Relaxed surfaces of Pt3Te2 (R32)

Miller indices refer to the conventional cell with roughly a = 6.8 Å, c = 8.1 Å. A slab's termination, or an adsorbate's site, needn't be the most stable one. Unless it was free, the lattice is the bulk crystal's, which may come from another functional.

A (0001) slab with O added as an adsorbate (1 O, 9 Pt and 6 Te atoms), relaxed in RPBE with the first 9 atoms held:
16
Lattice="6.8752 0 0 3.4376 5.9541 0 0 0 20.824" pbc="T T F"
Te 0 0 5.794
Pt 7.587 2.491 6.561
Pt 5.239 4.092 6.561
Pt 7.799 5.325 6.561
Te 3.438 1.985 6.908
Te 6.875 3.969 8.695
Pt 4.251 0.576 9.162
Pt 1.811 1.985 9.162
Pt 4.251 3.393 9.162
Te 0 0 9.45
Te 3.438 1.985 11.414
Pt 7.645 1.449 11.732
Pt 4.307 4.563 11.732
Pt 8.673 5.897 11.732
Te 6.875 3.969 12.41
O 0 0 13.064

A (0001) slab with OH added as an adsorbate (1 H, 1 O, 9 Pt and 6 Te atoms), relaxed in RPBE with the first 9 atoms held:
17
Lattice="6.8752 0 0 3.4376 5.9541 0 0 0 20.824" pbc="T T F"
Te 0 0 5.794
Pt 7.587 2.491 6.561
Pt 5.239 4.092 6.561
Pt 7.799 5.325 6.561
Te 3.438 1.985 6.908
Te 6.875 3.969 8.695
Pt 4.251 0.576 9.162
Pt 1.811 1.985 9.162
Pt 4.251 3.393 9.162
Te 6.893 0.038 9.468
Te 3.572 2.308 11.449
Pt 4.701 4.962 11.547
Pt 5.451 0.364 11.701
Pt 7.87 1.807 11.826
Te 7.119 4.405 12.475
O 6.552 1.195 13.44
H 7.006 0.418 13.819

A (0001) slab (9 Pt and 6 Te atoms), relaxed in RPBE with the first 9 atoms held:
15
Lattice="6.8752 0 0 3.4376 5.9541 0 0 0 20.824" pbc="T T F"
Te 0 0 5.794
Pt 7.587 2.491 6.561
Pt 5.239 4.092 6.561
Pt 7.799 5.325 6.561
Te 3.438 1.985 6.908
Te 6.875 3.969 8.695
Pt 4.251 0.576 9.162
Pt 1.811 1.985 9.162
Pt 4.251 3.393 9.162
Te 0.001 0.002 9.647
Te 3.442 1.989 11.419
Pt 7.593 1.495 11.768
Pt 4.377 4.6 11.767
Pt 8.674 5.833 11.772
Te 6.881 3.974 12.563
